Mo7Co (Im-3m)

This crystal was modelled from V7Co (Im-3m; itself a constructed crystal) by replacing V by Mo.

Method
Structure relaxed by r2SCAN in our DFT code. Relaxed separately: the hybrid HSE06 (our DFT code) and PBEsol (our DFT code).

Computing times, on virtual CPUs of a shared AMD EPYC server
Method | k-points | One run
r2SCAN (our DFT code) | 9×9×9 | 79 s on 1 CPU
PBEsol (our DFT code) | 9×9×9 | 46 s on 1 CPU
r2SCAN-L (VASP) | 9×9×9 | not given
r2SCAN+rVV10 (our DFT code) | 9×9×9 | 44 s on 1 CPU
HSE06 (our DFT code) | 7×7×7 | 52 s on 12 CPUs
PBEsol+DMFT (w2dynamics) | 12×12×12 | not given
One run is the wall time to compute the 8-atom cell from scratch, at fixed geometry with those k-points, plus any analysis of its bands, orbitals and charges, which differs between methods. DMFT's k-points and times are for primitive cells, which can have fewer atoms, and one run covers its bands and all the iterations of its loop.

r2SCAN tends to overstate a metal's moments. HSE06 tends to make a metal's bands too wide and its moments too large, so a GGA is often nearer to measurement. The density of states is a broadened average over interpolated bands, and can be 20% or more from the value at the Fermi level itself. Bulk Mo7Co was computed with parallel spins. At its relaxed geometry under PBEsol, the lower of two antiparallel starts ends within 15 meV per magnetic atom, so the true order is left open. That test may not hold for r2SCAN, which finds much larger moments.

Structure
{"space_group": "Im-3m (No. 229)", "abc_angstrom": [6.237, 6.237, 6.237], "angles": [90, 90, 90], "sites": [["Mo", "6b", 0, 0, 0.5], ["Mo", "8c", 0.25, 0.25, 0.25], ["Co", "2a", 0, 0, 0]]}

Properties
Property | r2SCAN | HSE06 | PBEsol
Formation energy (eV/atom) | 0.084 | 0.065 | 0.098
Spin moment per atom (μB) | 0.32 | 0.38 | 0.22
Volume per atom (Å³) | 15.17 | 15.05 | 14.79
Density of states at E_F (states/eV per atom) | 0.68 | 0.47 | 0.97
Highest phonon at Γ (cm⁻¹) | n/a | n/a | 278

It has no band gap in r2SCAN, and the states at the Fermi level are mainly Mo d. It has none in HSE06 either. The hybrid HISS in our DFT code has no result, as its electronic state failed the program's own checks. Dynamical mean-field theory (PBEsol+DMFT in w2dynamics; U = 7.3 eV and J = 0.88 eV on Co d; U = 3.2 eV and J = 0.53 eV on Mo d) describes the paramagnet at 600 K. Such results depend on U and J. The paramagnet is a metal whose quasiparticles are damped, so its mass enhancement is rough. It has a mass enhancement of 1.7 and unscreened d moments of up to 0.9 μB.

Stability
At 0 K, PBEsol finds no imaginary vibration at the zone centre. In r2SCAN it is unstable against its elements.